Relaxed structures: R-3m GeSb2Te4(0001) on I4/mcm SrS2(100)

6 cells of GeSb2Te4(0001) on 2 of SrS2(100), with [10-10] along [001]; the film is strained by +3.5% and −4.5% in the plane and +0.8% along its normal. The learned potential PET-MAD placed the film on the substrate, for up to three pairs of terminations. DFT then relaxed up to 6 Å on each side of the interface, with the rest of the substrate held and the rest of the film rigid, and the same atoms of each slab alone.

The interface (12 Ge, 48 S, 24 Sb, 24 Sr and 48 Te atoms), relaxed in r2SCAN+rVV10:
156
Lattice="0 7.6353 0 -12.2057 0 0 0 0 57.6" pbc="T T F"
S -11.313 0 6.781
S -5.211 0 6.781
S -6.989 3.818 6.781
S -0.886 3.818 6.781
Sr -9.152 1.91 7.677
Sr -3.05 1.91 7.677
Sr -9.149 5.727 7.676
Sr -3.046 5.727 7.676
S -6.763 0 8.212
S -0.66 0 8.212
S -11.539 3.82 8.216
S -5.436 3.82 8.216
S -9.854 0.002 9.897
S -3.752 0.002 9.897
S -8.451 3.818 9.899
S -2.348 3.818 9.899
Sr -12.202 1.909 10.595
Sr -6.099 1.909 10.595
Sr -6.103 5.726 10.596
Sr 0 5.726 10.596
S -8.374 0.003 11.401
S -2.271 0.003 11.401
S -9.931 3.819 11.401
S -3.828 3.819 11.401
S -11.462 0 12.932
S -5.359 0 12.932
S -6.846 3.818 12.932
S -0.743 3.818 12.932
Sr -9.154 1.909 13.675
Sr -3.051 1.909 13.675
Sr -9.154 5.727 13.675
Sr -3.051 5.727 13.675
S -6.846 0 14.418
S -0.743 0 14.418
S -11.462 3.818 14.418
S -5.359 3.818 14.418
S -9.898 0 15.983
S -3.795 0 15.983
S -8.411 3.818 15.983
S -2.308 3.818 15.983
Sr -6.103 1.909 16.726
Sr 0 1.909 16.726
Sr -6.103 5.727 16.726
Sr 0 5.727 16.726
S -8.411 0 17.47
S -2.308 0 17.47
S -9.898 3.818 17.47
S -3.795 3.818 17.47
S -11.439 0 19
S -6.864 3.824 19.007
S -0.758 3.81 18.998
S -5.348 7.633 19.006
Sr -9.152 1.91 19.801
Sr -3.054 1.905 19.785
Sr -9.153 5.727 19.792
Sr -3.05 5.723 19.798
S -6.813 0.001 20.525
S -11.496 3.788 20.514
S -5.4 3.844 20.527
S -0.703 7.632 20.515
S -9.883 0.003 22.145
S -2.304 3.774 22.117
S -3.793 7.628 22.123
S -8.421 3.853 22.151
Sr -6.096 1.934 22.727
Sr -12.193 5.699 22.705
Sr -0.011 1.876 22.77
Sr -6.104 5.754 22.79
S -10.009 3.811 23.537
S -3.861 3.821 23.538
S -2.214 7.516 23.514
S -8.33 0.103 23.575
Te -8.734 5.554 26.135
Te -10.827 1.697 26.159
Te -6.712 1.801 26.18
Te -2.685 1.812 26.158
Te -0.626 5.553 26.176
Te -4.751 5.656 26.166
Sb -0.635 3.037 27.895
Sb -4.685 3.101 27.883
Sb -8.778 3.168 27.884
Sb -10.795 6.892 27.875
Sb -6.765 6.866 27.879
Sb -2.675 7.003 27.879
Te -0.629 0.597 29.868
Te -4.692 0.656 29.887
Te -10.803 4.421 29.913
Te -6.759 4.454 29.886
Te -2.665 4.456 29.915
Te -8.79 0.627 29.954
Ge -10.808 1.985 31.595
Ge -6.739 1.985 31.595
Ge -2.671 1.985 31.595
Ge -8.774 5.802 31.595
Ge -4.705 5.802 31.595
Ge -0.637 5.802 31.595
Te -8.774 3.275 33.293
Te -4.706 3.275 33.293
Te -0.637 3.275 33.293
Te -10.808 7.093 33.293
Te -6.74 7.093 33.293
Te -2.671 7.093 33.293
Sb -8.773 0.762 35.321
Sb -4.705 0.762 35.321
Sb -0.636 0.762 35.321
Sb -10.807 4.58 35.321
Sb -6.739 4.58 35.321
Sb -2.67 4.58 35.321
Te -10.808 2.062 37.028
Te -6.74 2.062 37.028
Te -2.671 2.062 37.028
Te -8.774 5.88 37.028
Te -4.705 5.88 37.028
Te -0.637 5.88 37.028
Te -8.774 3.169 40.029
Te -4.706 3.169 40.029
Te -0.637 3.169 40.029
Te -10.809 6.986 40.029
Te -6.74 6.986 40.029
Te -2.671 6.986 40.029
Sb -8.773 0.656 41.736
Sb -4.705 0.656 41.736
Sb -0.636 0.656 41.736
Sb -10.807 4.473 41.736
Sb -6.739 4.473 41.736
Sb -2.67 4.473 41.736
Te -10.809 1.957 43.764
Te -6.74 1.957 43.764
Te -2.672 1.957 43.764
Te -8.775 5.775 43.764
Te -4.706 5.775 43.764
Te -0.637 5.775 43.764
Ge -8.774 3.257 45.46
Ge -4.705 3.257 45.46
Ge -0.637 3.257 45.46
Ge -10.808 7.075 45.46
Ge -6.739 7.075 45.46
Ge -2.671 7.075 45.46
Te -8.774 0.808 47.122
Te -4.705 0.808 47.122
Te -0.636 0.808 47.122
Te -10.808 4.626 47.122
Te -6.739 4.626 47.122
Te -2.671 4.626 47.122
Sb -10.802 2.169 49.148
Sb -6.733 2.169 49.148
Sb -2.664 2.169 49.148
Sb -8.767 5.986 49.148
Sb -4.699 5.986 49.148
Sb -0.63 5.986 49.148
Te -8.771 3.492 50.853
Te -4.702 3.492 50.853
Te -0.634 3.492 50.853
Te -10.805 7.309 50.853
Te -6.737 7.309 50.853
Te -2.668 7.309 50.853

The strained slab of R-3m GeSb2Te4(0001) alone (12 Ge, 24 Sb and 48 Te atoms), relaxed in r2SCAN+rVV10:
84
Lattice="0 7.6353 0 -12.2057 0 0 0 0 38.4" pbc="T T F"
Te -10.805 1.773 6.857
Te -6.738 1.773 6.855
Te -2.671 1.773 6.857
Te -8.771 5.591 6.856
Te -4.705 5.591 6.856
Te -0.635 5.591 6.858
Sb -8.771 3.081 8.561
Sb -4.705 3.08 8.561
Sb -0.635 3.079 8.561
Sb -10.805 6.898 8.561
Sb -6.738 6.899 8.561
Sb -2.67 6.898 8.561
Te -8.773 0.637 10.58
Te -4.704 0.637 10.58
Te -0.636 0.636 10.579
Te -10.807 4.455 10.579
Te -6.738 4.455 10.58
Te -2.67 4.454 10.579
Ge -10.807 1.994 12.266
Ge -6.738 1.994 12.266
Ge -2.67 1.994 12.266
Ge -8.773 5.811 12.266
Ge -4.704 5.811 12.266
Ge -0.635 5.811 12.266
Te -8.773 3.284 13.964
Te -4.704 3.284 13.964
Te -0.636 3.284 13.964
Te -10.807 7.102 13.964
Te -6.739 7.102 13.964
Te -2.67 7.102 13.964
Sb -8.772 0.771 15.991
Sb -4.703 0.771 15.991
Sb -0.635 0.771 15.991
Sb -10.806 4.589 15.991
Sb -6.738 4.589 15.991
Sb -2.669 4.589 15.991
Te -10.807 2.071 17.699
Te -6.738 2.071 17.699
Te -2.67 2.071 17.699
Te -8.773 5.888 17.699
Te -4.704 5.888 17.699
Te -0.635 5.888 17.699
Te -8.773 3.178 20.701
Te -4.704 3.178 20.701
Te -0.636 3.178 20.701
Te -10.807 6.995 20.701
Te -6.739 6.995 20.701
Te -2.67 6.995 20.701
Sb -8.772 0.664 22.407
Sb -4.703 0.664 22.407
Sb -0.635 0.664 22.407
Sb -10.806 4.482 22.407
Sb -6.738 4.482 22.407
Sb -2.669 4.482 22.407
Te -10.808 1.966 24.435
Te -6.739 1.966 24.435
Te -2.671 1.966 24.435
Te -8.773 5.784 24.435
Te -4.705 5.784 24.435
Te -0.636 5.784 24.435
Ge -8.773 3.266 26.131
Ge -4.704 3.266 26.131
Ge -0.635 3.266 26.131
Ge -10.807 7.084 26.131
Ge -6.738 7.084 26.131
Ge -2.67 7.084 26.131
Te -8.772 0.817 27.793
Te -4.704 0.817 27.793
Te -0.635 0.817 27.793
Te -10.807 4.635 27.793
Te -6.738 4.635 27.793
Te -2.67 4.635 27.793
Sb -10.8 2.177 29.819
Sb -6.732 2.177 29.819
Sb -2.663 2.177 29.819
Sb -8.766 5.995 29.819
Sb -4.697 5.995 29.819
Sb -0.629 5.995 29.819
Te -8.77 3.5 31.523
Te -4.701 3.5 31.523
Te -0.633 3.5 31.523
Te -10.804 7.318 31.523
Te -6.736 7.318 31.523
Te -2.667 7.318 31.523
